Relaxed structures: amorphous SiO2/HfO2 with an oxide layer of 75% Mg and 25% Al

Each slab has the added oxide between SiO2 below and HfO2 above. Learned potentials melted, quenched and relaxed it. DFT then relaxed only its middle, for up to 12 steps.

A slab (Al2Hf24Mg6O105Si24), relaxed in r2SCAN:
161
Lattice="10.5 0 0 0 10.5 0 0 0 28" pbc="T T F"
O 8.038 7.598 5.268
O 9.515 9.741 5.291
O 1.297 8.131 5.354
O 1.598 0.231 5.518
O 1.614 5.299 5.471
O 8.597 4.931 5.654
O 6.602 9.758 5.747
O 2.584 2.646 5.768
Si 8.099 9.102 5.898
Si 0.568 9.525 5.851
O 4.185 0.449 6.229
Si 8.619 6.443 6.232
Si 1.216 6.733 6.194
O 0.085 3.268 6.266
Si 1.607 3.85 6.276
Si 2.69 1.112 6.351
O 10.165 6.702 6.634
Si 9.147 3.828 6.729
O 7.977 2.748 6.895
Si 5.559 10.349 6.887
O 2.138 6.81 7.529
O 8.351 9.051 7.51
O 0.426 9.484 7.478
O 6.371 1.012 7.634
O 7.773 6.522 7.605
O 2.039 4.202 7.794
O 2.243 1.185 7.92
O 9.152 0.88 8.095
Si 7.746 1.691 8.091
O 5.19 9.317 8.119
O 9.245 4.48 8.238
Si 9.56 9.828 8.265
Si 2.451 5.575 8.542
Si 8.066 5.465 8.785
O 4.051 5.562 8.788
O 6.657 4.666 8.865
Si 2.535 0.937 9.495
O 7.621 2.234 9.612
O 4.148 0.631 9.717
Si 5.276 5.003 9.682
Si 5.162 9.872 9.692
O 1.41 5.774 9.782
O 9.792 9.522 9.843
O 1.88 9.991 9.896
O 8.428 6.261 10.154
O 6.658 10.381 10.155
O 1.935 2.132 10.327
O 4.693 3.795 10.596
O 5.834 6.169 10.659
Si 7.205 1.242 10.82
Si 0.628 9.568 10.811
O 4.859 8.806 10.916
Si 1.317 6.481 11.219
Si 7.283 6.453 11.301
O 0.874 8.024 11.283
O 6.124 1.967 11.728
O 2.856 6.282 11.707
O 8.418 0.987 11.864
Mg 1.009 2.071 11.932
Si 4.919 2.973 11.975
O 7.16 7.924 11.982
O 0.543 0.07 12.09
O 7.737 5.263 12.345
O 0.344 5.771 12.33
Si 5.606 8.393 12.322
O 3.729 1.995 12.478
O 9.78 3.115 12.577
Al 9.463 4.865 12.816
O 5.087 6.941 12.974
Si 3.554 6.522 13.119
Si 8.802 1.889 13.151
O 5.245 3.992 13.205
O 5.311 9.413 13.541
O 2.879 7.935 13.706
Si 3.131 1.608 13.933
O 1.684 2.355 13.86
O 7.552 2.594 13.937
Mg 0.583 10.41 14.081
O 2.709 0.079 14.222
O 3 5.499 14.218
Hf 6.921 4.494 14.273
O 9.47 1.053 14.356
O 8.848 5.14 14.46
Hf 1.336 7.129 14.795
O 0.151 8.651 14.882
Hf 3.986 9.137 15.042
O 4.2 2.124 15.076
Mg 1.213 3.591 15.233
Mg 4.066 4.185 15.268
O 0.639 5.406 15.408
O 5.593 5.402 15.452
Mg 8.142 1.776 15.743
O 5.16 8.143 16.204
O 7.63 3.744 16.292
O 2.367 7.819 16.325
O 10.25 3.17 16.404
O 6.622 0.552 16.459
O 2.6 3.678 16.547
Hf 9.444 5.076 16.461
O 0.833 0.345 16.746
O 7.688 6.64 16.747
Mg 0.068 8.976 16.849
O 3.73 10.382 16.787
Hf 4.939 1.555 16.959
Hf 5.632 6.517 17.075
Al 10.45 1.761 17.414
O 5.143 3.56 17.357
O 10.364 6.946 17.425
O 8.787 1.437 17.707
O 3.771 5.945 17.916
O 9.033 9.124 18.012
Hf 2.286 0.239 18.2
Hf 1.967 6.928 18.164
Hf 7.501 10.403 18.218
Hf 7.185 3.663 18.26
Hf 3.174 3.895 18.341
O 8.85 4.97 18.396
Hf 8.488 7.185 18.439
O 3.594 1.809 18.477
O 6.374 1.727 18.745
O 6.601 8.591 18.706
O 1.431 8.863 18.688
O 1.04 1.815 18.774
O 1.433 5.121 18.759
O 6.33 5.413 18.784
O 2.392 0.032 20.375
O 7.642 0.031 20.379
O 2.389 3.531 20.377
O 7.641 3.531 20.381
O 2.392 7.031 20.374
O 7.643 7.03 20.38
O 5.114 0.031 20.572
O 10.363 0.031 20.568
O 5.112 3.529 20.571
O 10.362 3.532 20.572
O 5.116 7.03 20.57
O 10.363 7.032 20.571
Hf 0.978 1.782 20.858
Hf 6.229 1.781 20.864
Hf 0.977 5.283 20.858
Hf 6.228 5.279 20.862
Hf 0.979 8.781 20.856
Hf 6.23 8.781 20.861
Hf 3.642 0.029 21.961
Hf 8.895 0.03 21.962
Hf 3.641 3.529 21.962
Hf 8.892 3.53 21.965
Hf 3.642 7.03 21.958
Hf 8.893 7.031 21.964
O 2.346 1.783 22.333
O 7.598 1.783 22.339
O 2.345 5.285 22.332
O 7.596 5.282 22.337
O 2.347 8.784 22.331
O 7.598 8.784 22.337
O 4.789 1.78 22.388
O 10.04 1.779 22.385
O 4.787 5.279 22.384
O 10.039 5.281 22.386
O 4.789 8.779 22.384
O 10.04 8.781 22.384

A slab (Al2Hf24Mg6O105Si24), relaxed in r2SCAN:
161
Lattice="10.5 0 0 0 10.5 0 0 0 28" pbc="T T F"
O 3.55 8.438 5.231
O 6.117 7.909 5.293
O 0.806 8.001 5.426
O 8.722 7.001 5.464
O 2.307 5.9 5.672
O 5.354 0.035 5.89
O 6.654 5.325 5.934
Si 2.321 7.546 5.853
Si 4.986 8.916 5.918
Si 7.18 6.887 6.023
O 6.625 2.439 6.295
Si 10.06 7.42 6.33
Si 6.469 0.862 6.815
O 7.717 10.283 6.759
O 0.992 3.598 6.866
Si 6.401 3.985 6.876
Si 1.484 5.181 6.921
O 0.138 6.085 7.09
O 4.889 4.062 7.446
O 9.618 8.591 7.381
O 7.299 7.582 7.509
O 2.421 7.739 7.468
O 4.834 8.659 7.524
Si 8.091 9.01 7.746
O 7.447 4.266 8.075
O 2.571 5.163 8.147
Si 1.266 2.675 8.201
O 0.709 1.144 8.314
Si 3.432 8.661 8.318
O 2.777 10.134 8.311
O 6.251 1.048 8.44
O 2.889 2.609 8.392
Si 3.678 4.028 8.512
O 7.883 9.57 9.216
Si 1.605 0.164 9.291
O 0.673 3.364 9.596
Si 7.26 4.899 9.568
Si 6.997 0.338 9.693
O 5.853 5.699 9.842
O 3.693 8.062 9.755
O 0.669 9.382 9.753
O 4.042 4.042 10.108
O 8.414 5.925 10.08
O 8.066 1.251 10.443
O 2.264 0.7 10.616
O 7.215 3.659 10.578
O 5.888 10.329 10.765
O 6.887 7.89 10.858
Si 4.809 5.162 10.98
Si 0.463 3.66 11.214
Si 8.281 7.1 11.173
Si 3.395 7.792 11.275
O 9.628 7.964 11.275
Si 0.466 8.865 11.258
Si 8.023 2.539 11.408
O 0.44 5.219 11.504
O 3.578 6.181 11.481
O 9.531 2.97 11.682
O 1.831 7.966 11.72
Si 6.055 9.016 11.676
O 4.559 8.531 12.108
Mg 1.645 1.045 12.312
O 1.51 2.956 12.285
O 5.513 4.84 12.382
O 0.321 10.045 12.368
Mg 1.81 5.811 12.598
O 7.15 2.249 12.741
O 7.957 6.718 12.777
O 6.981 9.26 12.988
Mg 5.523 3.306 13.517
Si 7.765 8.076 13.786
Mg 6.621 5.61 13.909
O 4.035 2.176 13.972
Mg 2.206 2.988 14.202
O 2.418 4.932 14.2
O 9.161 8.491 14.369
O 3.907 10.081 14.42
Hf 10.334 10.114 14.406
O 9.041 1.06 14.549
Al 7.667 2.058 14.469
O 1.462 8.638 14.559
O 1.344 1.108 14.686
O 7.219 3.789 14.753
O 3.786 7.477 14.796
Si 4.569 0.976 14.902
O 6.745 7.438 14.853
O 6.224 1.014 14.986
Si 2.999 8.853 15.022
O 5.165 4.984 15.207
Al 3.6 5.783 15.154
O 4.361 1.189 16.511
O 0.047 9.891 16.49
O 2.414 2.819 16.632
Mg 0.925 7.97 16.633
O 2.679 9.255 16.603
O 10.367 2.831 16.672
Hf 6.602 4.467 16.739
O 2.78 5.782 16.728
O 7.963 6.016 16.693
O 0.172 6.086 16.719
Hf 1.081 1.18 16.812
O 7.847 9.657 16.791
O 7.416 2.482 16.911
Hf 6.824 7.82 16.889
Hf 6.437 0.632 17.234
Hf 1.149 4.433 17.189
O 5.399 9.229 17.274
O 5.548 6.431 17.517
O 4.989 3.981 17.914
Hf 3.783 2.451 18.217
Hf 9.004 2.673 18.282
Hf 9.262 6.172 18.269
O 10.332 7.984 18.348
Hf 3.748 9.666 18.283
Hf 9.273 9.687 18.259
O 10.267 0.989 18.416
Hf 3.877 5.919 18.357
O 2.406 0.794 18.54
O 7.735 4.365 18.687
O 10.285 4.382 18.659
O 7.804 7.812 18.708
O 7.789 0.805 18.787
O 5.065 0.886 18.753
O 2.529 4.275 18.794
O 3.015 7.781 18.764
O 3.694 2.579 20.41
O 8.943 2.576 20.408
O 3.695 6.068 20.408
O 8.944 6.073 20.408
O 3.697 9.569 20.404
O 8.95 9.571 20.408
O 1.164 2.572 20.599
O 6.415 2.573 20.602
O 1.165 6.071 20.599
O 6.416 6.071 20.605
O 1.17 9.572 20.607
O 6.42 9.57 20.597
Hf 2.281 0.823 20.889
Hf 7.533 0.823 20.885
Hf 2.285 4.322 20.891
Hf 7.534 4.322 20.891
Hf 2.284 7.82 20.886
Hf 7.536 7.821 20.89
Hf 4.947 2.572 21.995
Hf 10.195 2.572 21.993
Hf 4.947 6.07 21.996
Hf 10.198 6.071 21.994
Hf 4.949 9.569 21.988
Hf 10.197 9.571 21.995
O 0.841 0.823 22.418
O 3.65 0.824 22.36
O 6.091 0.819 22.41
O 8.898 0.825 22.361
O 0.845 4.319 22.416
O 3.651 4.329 22.369
O 6.095 4.318 22.42
O 8.902 4.329 22.366
O 0.846 7.819 22.416
O 3.654 7.822 22.359
O 6.096 7.823 22.417
O 8.904 7.824 22.366

A slab (Al2Hf24Mg6O105Si24), relaxed in r2SCAN:
161
Lattice="10.5 0 0 0 10.5 0 0 0 28" pbc="T T F"
O 10.174 3.996 5.274
O 0.719 6.55 5.342
O 10.313 9.225 5.435
O 7.575 3.194 5.576
O 9.475 1.37 5.666
O 2.319 4.42 5.653
O 6.128 1.006 5.752
O 4.923 3.544 5.927
Si 0.816 5 5.907
Si 9.132 2.937 5.983
Si 0.765 8.012 6.046
O 2.261 8.677 6.106
O 4.152 6.164 6.195
Si 10.264 0.127 6.319
Si 6.217 2.586 6.253
O 5.412 8.695 6.329
Si 3.755 4.588 6.426
O 3.888 0.28 6.506
O 1.303 0.606 6.535
Si 5.433 10.312 6.647
Si 2.505 10.096 6.908
Si 4.936 7.294 7.072
O 0.504 5.069 7.505
O 6.242 6.45 7.519
O 9.269 3.171 7.587
O 0.287 7.834 7.59
O 9.679 10.195 7.782
O 6.409 2.52 7.879
O 8.171 8.088 7.94
O 3.454 4.271 7.989
O 6.099 10.469 8.129
Si 9.619 8.668 8.34
Si 9.75 4.507 8.372
O 4.032 7.667 8.376
O 8.523 5.543 8.498
Si 7.463 6.754 8.511
O 2.544 9.824 8.5
Si 6.594 1.3 8.94
O 3.53 2.039 9.309
Si 3.414 8.798 9.377
O 8.048 1.081 9.492
Si 3.408 3.662 9.462
O 10.138 4.118 9.873
O 6.807 7.057 9.931
O 9.812 8.701 9.989
O 5.734 1.514 10.317
O 4.516 4.577 10.275
O 4.195 9.919 10.255
Si 4.207 1.036 10.407
O 0.514 1.57 10.354
O 2.104 3.834 10.419
O 2.616 7.853 10.403
Mg 9.47 0.512 10.507
Si 0.628 3.1 10.677
Si 6.823 7.32 11.517
Si 9.768 8.133 11.564
Si 4.601 5.161 11.776
O 3.617 1.425 11.861
O 8.465 7.224 11.874
Si 2.313 7.467 11.919
O 0.666 7.395 11.979
O 6.184 8.662 11.998
O 5.91 6.037 12.097
O 3.129 5.985 12.208
O 0.46 3.375 12.272
O 9.613 9.6 12.314
O 4.552 3.84 12.735
O 2.88 8.633 12.894
Mg 2.109 4.262 13.035
Si 4.138 2.259 13.155
O 8.274 1.121 13.273
Mg 5.869 9.858 13.43
Al 10.03 3.799 13.702
O 8.337 4.038 13.719
Si 8.918 10.252 13.709
O 5.381 1.411 13.766
Mg 7.117 2.526 13.964
O 2.833 2.633 14.022
O 0.689 5.176 14.013
O 7.681 9.273 14.222
Si 2.983 8.842 14.528
O 4.628 9.009 14.856
O 10.014 10.252 14.922
O 0.028 2.754 15.041
O 9.253 6.847 15.022
O 2.055 7.574 14.999
Mg 1.652 1.528 15.145
Mg 7.585 5.118 15.098
O 2.567 10.264 15.207
Al 7.931 7.914 15.301
O 6.161 3.651 15.43
Hf 0.594 6.355 15.564
O 6.545 6.83 15.615
O 1.227 4.635 16.533
O 3.407 1.777 16.67
O 8.797 4.746 16.721
Hf 4.321 10.3 16.723
O 8.493 8.745 16.762
O 8.678 1.653 16.866
Hf 4.951 3.23 16.865
O 4.031 5.148 16.879
Hf 4.966 7.029 16.946
Hf 9.765 10.392 16.926
Hf 10.227 3.251 16.98
O 3.428 8.421 16.953
O 0.787 1.375 17.072
O 5.807 1.198 17.287
O 5.791 8.967 17.522
O 1.186 6.755 17.735
O 0.589 9.511 18.074
Hf 2.344 5.061 18.224
O 6.373 3.565 18.253
O 6.342 6.563 18.308
Hf 7.426 1.738 18.379
Hf 2.281 1.756 18.406
Hf 7.785 5.083 18.415
Hf 2.119 8.371 18.43
Hf 7.493 8.394 18.442
O 1.067 3.396 18.624
O 3.342 10.39 18.665
O 3.614 3.3 18.807
O 8.418 10.34 18.794
O 8.841 3.287 18.898
O 3.534 6.756 18.91
O 8.784 6.823 18.913
O 2.349 1.565 20.512
O 7.6 1.567 20.517
O 2.341 5.051 20.515
O 7.591 5.051 20.517
O 2.348 8.555 20.514
O 7.6 8.555 20.515
O 4.875 1.56 20.709
O 10.124 1.557 20.707
O 4.867 5.059 20.716
O 10.117 5.054 20.711
O 4.87 8.556 20.71
O 10.124 8.552 20.703
Hf 3.754 3.308 21.002
Hf 9.001 3.304 21.002
Hf 3.754 6.807 21.002
Hf 9.005 6.803 20.999
Hf 3.759 10.31 20.998
Hf 9.011 10.304 20.997
Hf 1.091 1.556 22.095
Hf 6.342 1.56 22.099
Hf 1.086 5.052 22.098
Hf 6.337 5.057 22.102
Hf 1.09 8.552 22.094
Hf 6.34 8.557 22.096
O 2.378 3.306 22.473
O 5.186 3.308 22.531
O 7.627 3.308 22.478
O 10.436 3.304 22.528
O 2.378 6.805 22.47
O 5.189 6.811 22.532
O 7.63 6.805 22.468
O 10.439 6.805 22.527
O 2.382 10.308 22.463
O 5.194 10.308 22.525
O 7.633 10.309 22.463
O 10.443 10.302 22.522

A slab (Al2Hf24Mg6O105Si24), relaxed in r2SCAN:
161
Lattice="10.5 0 0 0 10.5 0 0 0 28" pbc="T T F"
O 3.506 0.895 5.129
O 6.03 0.002 5.257
O 0.724 1.404 5.28
O 8.492 1.073 5.357
O 3.828 8.836 5.569
Si 4.524 10.298 5.793
Si 2.151 1.126 6.012
Si 9.848 1.529 6.137
O 1.508 7.546 6.13
Si 7.138 0.727 6.202
O 4.62 3.964 6.242
O 7.426 4.479 6.186
O 1.972 4.996 6.339
O 9.909 5.659 6.42
O 9.697 3.078 6.543
Si 2.565 8.672 6.613
O 1.912 10.171 6.734
O 6.497 2.115 6.773
Si 6.124 3.7 6.845
Si 0.924 6.165 6.804
O 2.488 2.455 6.908
Si 3.104 3.962 6.909
Si 8.919 4.444 6.892
O 4.598 0.019 7.431
O 9.974 0.565 7.45
O 7.571 10.186 7.386
O 3.237 8.404 8.087
Si 8.942 10.105 8.268
O 6.092 4.233 8.388
O 3.309 4.565 8.374
O 0.801 6.593 8.373
O 8.658 4.427 8.51
O 9.435 8.549 8.503
Si 4.135 9.627 8.716
Si 4.689 4.541 9.28
Si 0.179 7.815 9.281
O 5.339 8.648 9.428
O 3.24 0.053 9.682
O 8.732 0.352 9.65
O 7.324 6.555 9.773
O 1.183 8.992 9.801
Si 8.055 5.04 9.914
O 4.772 6.023 10.018
Si 5.892 7.287 10.199
O 4.631 3.369 10.415
O 10.174 7.055 10.59
O 6.658 1.603 10.682
Si 2.009 10.076 10.683
O 6.943 4.242 10.791
O 9.3 4.722 10.899
Si 7.835 0.514 10.961
O 1.005 0.774 11.17
Si 6.029 2.989 11.2
O 7.194 9.634 11.383
O 5.733 7.482 11.833
O 2.088 6.713 11.887
O 2.873 9.47 11.922
Si 0.537 7.082 11.977
O 8.905 1.091 12.05
Mg 3.934 6.29 12.119
Si 10.49 1.399 12.294
O 0.141 3.018 12.413
Si 9.727 4.381 12.407
O 0.217 8.455 12.665
O 5.889 2.944 12.82
Al 6.413 8.928 12.758
O 3.49 1.323 12.892
O 0.074 5.693 12.885
O 3.221 4.429 13.03
Si 3.557 10.232 13.185
O 8.497 4.215 13.447
O 5.083 9.808 13.487
O 0.238 0.658 13.729
Mg 1.961 5.748 13.766
Mg 9.577 9.316 13.833
Hf 3.944 2.928 13.948
O 7.606 9.313 14.024
O 3.736 6.811 14.093
O 2.633 9.913 14.514
Hf 7.084 3.458 14.563
O 5.407 4.726 14.705
Al 1.526 0.746 14.916
Mg 6.719 0.252 15.123
Si 4.853 6.213 15.081
O 5.578 2.062 15.228
O 2.426 2.258 15.174
O 5.991 7.346 15.22
O 9.543 7.859 15.19
O 8.205 1.942 15.366
O 1.409 6.637 15.373
Mg 7.749 7.961 15.625
Mg 2.659 8.177 15.63
Si 0.161 7.267 16.18
O 0.91 0.706 16.532
O 4.267 6.27 16.618
O 7.197 3.983 16.698
O 6.958 9.486 16.728
O 0.819 8.613 16.838
O 3.682 3.756 16.96
O 3.902 8.923 16.961
O 0.261 3.357 17.128
Hf 8.845 2.546 17.216
Hf 5.4 2.647 17.217
O 10.04 6.206 17.244
Hf 2.1 2.32 17.321
O 7.402 6.844 17.388
Hf 5.566 7.822 17.38
O 4.066 1.253 17.512
O 6.96 1.599 17.951
O 9.312 0.894 18.173
Hf 0.434 10.004 18.287
Hf 3.688 5.223 18.433
O 2.01 6.162 18.413
Hf 0.434 4.962 18.469
Hf 7.138 5.242 18.471
Hf 7.557 10.243 18.513
Hf 3.601 10.104 18.556
O 1.933 0.914 18.752
O 5.562 3.853 18.893
O 8.893 4.021 18.85
O 5.385 6.408 18.857
O 2.101 3.681 18.965
O 9.115 9.031 18.955
O 5.599 9.255 18.963
O 2.052 8.949 19.061
O 0.305 4.98 20.614
O 3.79 4.981 20.614
O 7.295 4.98 20.61
O 0.304 10.231 20.618
O 3.799 10.229 20.622
O 7.303 10.23 20.624
O 0.304 2.454 20.817
O 3.802 2.453 20.815
O 7.306 2.455 20.812
O 0.298 7.705 20.81
O 3.798 7.704 20.816
O 7.299 7.704 20.807
Hf 2.053 3.571 21.103
Hf 5.552 3.57 21.096
Hf 9.056 3.569 21.099
Hf 2.048 8.822 21.103
Hf 5.55 8.821 21.106
Hf 9.05 8.822 21.102
Hf 0.304 0.982 22.206
Hf 3.803 0.984 22.206
Hf 7.305 0.987 22.206
Hf 0.298 6.236 22.199
Hf 3.795 6.232 22.2
Hf 7.297 6.234 22.195
O 2.055 2.133 22.633
O 5.556 2.134 22.625
O 9.053 2.134 22.632
O 2.049 4.942 22.576
O 5.545 4.941 22.565
O 9.049 4.943 22.566
O 2.045 7.384 22.629
O 5.55 7.381 22.628
O 9.046 7.384 22.626
O 2.051 10.191 22.578
O 5.552 10.191 22.579
O 9.057 10.191 22.576

A slab (Al2Hf24Mg6O105Si24), relaxed in r2SCAN:
161
Lattice="10.5 0 0 0 10.5 0 0 0 28" pbc="T T F"
O 4.682 3.587 5.202
O 3.889 1.062 5.287
O 7.399 4.626 5.315
O 5.248 6.187 5.28
O 4.439 8.883 5.377
O 2.062 2.992 5.639
O 0.279 1.008 5.719
Si 5.783 4.693 5.698
Si 3.622 2.554 5.926
O 9.86 3.636 5.891
O 9.553 6.292 6.049
O 8.658 9.953 5.975
Si 5.192 7.603 6.075
Si 4.602 10.347 6.084
Si 0.587 2.57 6.211
Si 8.778 4.847 6.215
O 6.201 0.14 6.252
O 6.732 8.081 6.352
O 0.325 8.695 6.486
Si 10.162 10.208 6.516
Si 7.301 9.563 6.754
Si 10.303 7.266 7.14
O 5.727 4.439 7.29
O 4.367 7.405 7.445
O 3.867 2.398 7.545
O 4.069 10.345 7.629
O 0.714 2.523 7.827
O 8.222 4.952 7.762
O 1.017 6.368 7.756
O 10.142 0.188 8.071
Si 6.739 4.906 8.448
O 9.318 7.638 8.384
O 7.586 9.566 8.357
Si 4.22 1.172 8.571
Si 10.347 1.604 8.838
O 8.85 2.224 8.841
Si 4.479 6.776 8.918
O 3.287 5.63 9.002
O 6.021 6.23 9.112
Si 1.664 5.807 9.196
Si 8.838 8.958 9.153
O 5.673 0.99 9.347
O 6.652 3.66 9.418
O 3.167 1.249 9.808
O 0.974 4.512 9.896
O 4.041 7.965 9.918
Si 8.077 3.127 9.978
O 0.469 1.85 10.295
O 1.523 7.047 10.258
O 8.821 4.393 10.53
O 9.338 9.156 10.588
Si 6.153 1.276 10.914
O 7.571 2.035 11.04
Si 0.867 3.296 11.031
Si 2.854 7.739 11.023
Si 3.399 1.888 11.309
O 4.964 2.256 11.444
O 2.423 3.159 11.491
Mg 0.203 8.261 11.726
O 2.095 8.936 11.748
O 6.474 0.035 11.924
O 3.516 6.893 12.199
Mg 8.967 4.891 12.338
O 10.411 3.368 12.355
O 3.084 0.862 12.492
O 10.008 6.524 12.572
O 8.757 0.944 13.261
Si 7.258 0.36 13.384
Al 9.396 2.513 13.64
Mg 3.545 5.568 13.57
Mg 3.12 8.338 13.569
O 4.967 4.359 13.737
O 8.085 3.77 13.79
O 1.611 5.327 13.787
Si 0.437 6.44 13.903
Si 3.377 0.491 14.026
O 0.82 8.065 14.001
O 6.316 1.521 14.072
O 4.463 9.77 14.141
O 7.144 9.606 14.395
O 2.102 10.047 14.41
Hf 6.223 3.37 14.636
O 3.599 1.715 14.992
O 3.562 7.017 14.962
O 10.345 2.641 15.116
Si 0.983 9.22 15.217
O 10.253 6.036 15.288
Mg 1.06 4.237 15.379
Al 5.712 9.613 15.37
O 10.322 10.177 15.666
O 1.483 8.31 16.494
O 5.52 2.979 16.589
O 5.613 8.278 16.558
O 5.353 0.286 16.734
O 2.011 3.051 16.706
Hf 0.096 1.458 16.763
O 1.813 5.681 16.915
O 5.378 5.72 16.902
Hf 3.613 6.833 16.882
O 8.745 8.139 16.936
O 1.951 0.48 16.996
Hf 3.609 1.725 17.04
O 8.68 0.87 17.14
O 8.642 5.582 17.088
Hf 10.387 6.848 17.224
Mg 6.883 1.571 17.409
Hf 7.089 6.973 17.363
O 10.416 3.129 18.098
O 3.529 8.38 18.218
Hf 1.907 4.267 18.387
Hf 5.387 4.279 18.371
Hf 1.776 9.538 18.411
Hf 5.314 9.537 18.433
Hf 8.81 9.683 18.363
O 7.159 3.166 18.494
Hf 8.816 4.224 18.527
O 3.697 3.104 18.555
O 0.102 8.363 18.619
O 0.093 0.37 18.815
O 3.679 0.388 18.846
O 3.566 5.605 18.807
O 7.006 8.356 18.765
O 6.957 0.323 18.919
O 0.088 5.6 18.878
O 6.97 5.672 18.951
O 1.813 4.472 20.533
O 5.312 4.471 20.532
O 8.807 4.473 20.535
O 1.822 9.722 20.529
O 5.324 9.721 20.534
O 8.818 9.724 20.53
O 5.316 1.75 20.73
O 1.815 1.751 20.723
O 8.815 1.754 20.727
O 1.816 7 20.727
O 5.318 7.001 20.729
O 8.817 7.001 20.728
Hf 0.065 0.639 21.009
Hf 3.566 0.637 21.013
Hf 7.066 0.637 21.016
Hf 0.065 5.888 21.016
Hf 3.566 5.888 21.014
Hf 7.066 5.886 21.017
Hf 1.813 3.223 22.116
Hf 5.312 3.225 22.118
Hf 8.812 3.224 22.12
Hf 1.819 8.475 22.115
Hf 5.321 8.474 22.119
Hf 8.819 8.474 22.116
O 0.065 2.076 22.54
O 3.56 2.079 22.539
O 7.064 2.077 22.544
O 0.058 4.519 22.489
O 3.561 4.522 22.49
O 7.056 4.519 22.493
O 0.07 7.328 22.543
O 3.568 7.331 22.539
O 7.07 7.327 22.544
O 0.069 9.77 22.482
O 3.571 9.773 22.49
O 7.072 9.77 22.492

A slab (Al2Hf24Mg6O105Si24), relaxed in r2SCAN:
161
Lattice="10.5 0 0 0 10.5 0 0 0 28" pbc="T T F"
O 6.951 3.549 5.129
O 6.337 0.711 5.199
O 4.456 2.57 5.499
O 8.089 6.135 5.454
O 9.718 8.455 5.511
Si 6.037 2.273 5.64
O 7.079 8.586 5.681
O 1.895 8.942 5.663
O 0.237 0.528 5.806
Si 8.378 7.651 6.046
O 2.039 2.406 6.136
Si 7.242 4.876 6.101
Si 0.393 9.435 6.105
Si 6.135 9.835 6.12
O 3.613 6.975 6.19
O 4.548 9.423 6.17
O 5.799 5.492 6.495
Si 3.227 8.515 6.518
O 9.952 2.892 6.627
Si 0.662 1.818 6.712
Si 3.451 2.865 6.755
O 3.433 4.455 7.037
Si 4.321 5.8 7.061
O 6.229 2.314 7.238
O 8.01 4.345 7.446
O 8.595 7.397 7.634
O 6.647 10.227 7.617
O 0.296 9.447 7.718
Si 8.977 3.139 7.909
O 2.76 8.645 8.092
Si 6.831 1.205 8.238
O 3.767 2.085 8.172
O 0.946 1.65 8.322
O 8.358 1.677 8.341
O 4.397 6.359 8.557
Si 1.286 8.733 8.779
O 0.512 7.299 8.956
Si 9.377 7.342 9.05
O 9.858 3.585 9.184
Si 0.664 2.696 9.514
O 5.946 1.338 9.59
Si 4.394 1.805 9.632
O 1.883 3.748 9.721
O 8.907 6.089 10.002
O 8.961 8.637 9.974
O 1.556 9.477 10.226
Mg 4.587 6.888 10.305
O 3.436 0.781 10.401
O 4.332 3.146 10.586
O 6.328 5.655 10.58
O 4.135 8.696 10.61
O 0.42 1.898 10.901
Si 2.946 3.948 10.899
Si 3.077 9.779 10.882
Si 7.777 5.912 11.125
O 3.434 5.362 11.422
Si 9.156 8.483 11.587
O 7.81 7.459 11.995
Mg 5.323 5.024 12.096
O 10.499 7.883 12.122
O 2.182 3.258 12.268
O 8.017 4.851 12.337
O 9.113 9.946 12.319
Si 0.737 2.412 12.398
O 5.268 7.095 12.411
O 2.69 9.971 12.512
Mg 0.649 9.712 12.585
O 6.527 9.662 12.623
O 10.221 3.563 12.94
Si 6.423 8.086 12.902
O 7.854 2.284 12.959
Si 8.622 3.671 13.297
O 0.759 1.167 13.365
Hf 7.846 0.418 13.576
Mg 2.553 4.633 13.63
O 4.606 4.923 13.851
Mg 4.055 6.93 14.003
O 2.09 6.419 14.052
Si 2.873 9.757 14.155
O 4.169 8.837 14.381
O 1.334 9.145 14.445
O 6.575 7.847 14.493
O 8.443 4.006 14.856
O 6.681 0.064 15.21
O 2.885 0.446 15.224
O 9.214 0.511 15.151
Mg 0.753 0.804 15.296
O 3.044 3.892 15.439
Hf 1.007 7.295 15.394
Si 4.479 4.73 15.472
Al 5.705 9.075 15.462
O 9.589 7.154 15.751
O 4.137 6.274 15.977
O 5.683 3.872 16.074
Hf 7.643 3.936 16.657
Hf 8.107 0.086 16.805
O 4.663 9.521 16.831
O 1.533 1.727 16.894
O 1.488 5.648 16.921
O 1.964 8.243 16.944
O 6.897 5.826 17.027
O 7.062 8.756 16.952
O 7.432 1.97 17.199
Hf 2.484 3.424 17.341
Hf 8.368 7.166 17.316
Hf 3.145 0.338 17.406
O 9.683 9.579 17.529
O 9.195 4.833 17.646
Al 3.025 6.615 17.599
O 4.059 2.171 17.653
O 3.817 4.915 18.093
O 4.437 7.339 18.489
Hf 5.837 1.796 18.634
Hf 0.326 5.428 18.633
Hf 5.624 5.611 18.631
Hf 0.686 8.77 18.571
Hf 5.638 8.964 18.595
O 9.768 7.211 18.738
O 7.078 0.122 18.911
O 6.576 3.735 18.926
O 1.874 10.343 18.91
O 4.539 0.169 18.986
O 1.487 3.808 19.03
O 1.817 6.998 19.084
O 6.96 7.246 19.106
O 0.531 1.918 20.709
O 5.779 1.918 20.715
O 0.531 5.419 20.71
O 5.78 5.418 20.716
O 0.531 8.917 20.711
O 5.781 8.917 20.715
O 3.058 1.913 20.911
O 8.306 1.913 20.911
O 3.058 5.413 20.909
O 8.307 5.414 20.91
O 3.059 8.913 20.907
O 8.309 8.912 20.911
Hf 1.946 0.163 21.194
Hf 7.195 0.162 21.2
Hf 1.946 3.663 21.194
Hf 7.194 3.663 21.199
Hf 1.945 7.163 21.193
Hf 7.195 7.163 21.199
Hf 4.531 1.912 22.3
Hf 9.783 1.912 22.295
Hf 4.53 5.412 22.299
Hf 9.782 5.413 22.296
Hf 4.53 8.911 22.298
Hf 9.783 8.911 22.297
O 0.578 0.167 22.667
O 3.386 0.163 22.722
O 5.826 0.165 22.672
O 8.638 0.163 22.723
O 0.578 3.664 22.666
O 3.385 3.664 22.721
O 5.827 3.665 22.673
O 8.638 3.663 22.721
O 0.579 7.166 22.668
O 3.385 7.163 22.721
O 5.826 7.166 22.673
O 8.637 7.162 22.724
